Relaxed crystal structures

Ca3Pd3Ga8 (Immm), relaxed in r2SCAN:
{"group": "Immm", "cell": {"a": 4.243, "b": 9.8, "c": 12.518}, "sites": [["Ca", "2a", 0, 0, 0], ["Ca", "4i", 0, 0, 0.3224], ["Pd", "2d", 0.5, 0, 0.5], ["Pd", "4h", 0, 0.2296, 0.5], ["Ga", "8l", 0, 0.2811, 0.1236], ["Ga", "8l", 0, 0.3643, 0.3251]]}

Ca2Au3Ga6 (P-62m), relaxed in r2SCAN:
{"group": "P-62m", "cell": {"a": 7.815, "c": 4.179}, "sites": [["Ca", "2c", "1/3", "2/3", 0], ["Au", "3g", 0.377, 0, 0.5], ["Ga", "3f", 0.1894, 0, 0], ["Ga", "3g", 0.6995, 0, 0.5]]}

CaPdGa6 (P4/mmm), relaxed in r2SCAN:
{"group": "P4/mmm", "cell": {"a": 4.31, "c": 8.075}, "sites": [["Ca", "1a", 0, 0, 0], ["Pd", "1b", 0, 0, 0.5], ["Ga", "2h", 0.5, 0.5, 0.1496], ["Ga", "4i", 0, 0.5, 0.3278]]}
